Relaxed surfaces of TaTi2C3 (Immm)

Miller indices refer to the conventional cell with roughly a = 3.1 Å, b = 9.3 Å, c = 4.4 Å. A slab's termination, or an adsorbate's site, needn't be the most stable one. Unless it was free, the lattice is the bulk crystal's, which may come from another functional.

A (130) slab (15 C, 5 Ta and 10 Ti atoms), relaxed in r2SCAN:
30
Lattice="4.3756 0 0 -2.1878 6.5665 0 0 0 23.6766" pbc="T T F"
C 0 2.185 7.45
C 2.188 4.385 7.427
C 2.188 0.012 7.453
Ti 0 0.006 7.574
Ti 2.188 2.184 7.57
Ta 0 4.395 7.573
C 2.188 2.188 9.633
C 0 4.394 9.622
C 2.188 6.56 9.624
Ti 2.188 0.004 9.689
Ta 0 2.18 9.692
Ti 2.188 4.391 9.705
Ta 0 0 11.838
C 2.188 0 11.838
Ti 2.188 2.198 11.845
Ti 0 4.369 11.832
C 2.188 4.364 11.821
C 0 2.202 11.856
Ti 0 2.175 13.971
C 0 4.378 14.044
Ta 2.188 4.387 13.984
Ti 0 6.562 13.987
C 0 0.007 14.052
C 2.188 2.172 14.054
Ta 2.188 2.171 16.104
Ti 0 4.382 16.106
Ti 2.188 6.561 16.102
C 0 2.182 16.25
C 2.188 4.381 16.227
C 0 6.555 16.224

A (001) slab (15 C, 5 Ta and 10 Ti atoms), relaxed in r2SCAN:
30
Lattice="3.0972 0 0 0 9.2812 0 0 0 23.6511" pbc="T T F"
C 1.549 1.555 7.431
C 1.549 4.641 7.443
C 1.549 7.726 7.431
Ta 0 0 7.584
Ti 0 3.097 7.552
Ti 0 6.184 7.552
C 0 0 9.616
C 0 3.077 9.619
C 0 6.204 9.619
Ti 1.549 1.58 9.689
Ta 1.549 4.641 9.674
Ti 1.549 7.701 9.689
Ta 0 0 11.826
C 1.549 1.564 11.826
Ti 0 3.087 11.826
C 1.549 4.641 11.826
Ti 0 6.194 11.826
C 1.549 7.717 11.826
C 0 0 14.036
Ti 1.549 1.58 13.962
C 0 3.077 14.033
Ta 1.549 4.641 13.977
C 0 6.204 14.033
Ti 1.549 7.701 13.962
Ta 0 0 16.067
Ti 0 3.097 16.099
Ti 0 6.184 16.099
C 1.549 1.555 16.22
C 1.549 4.641 16.208
C 1.549 7.726 16.22
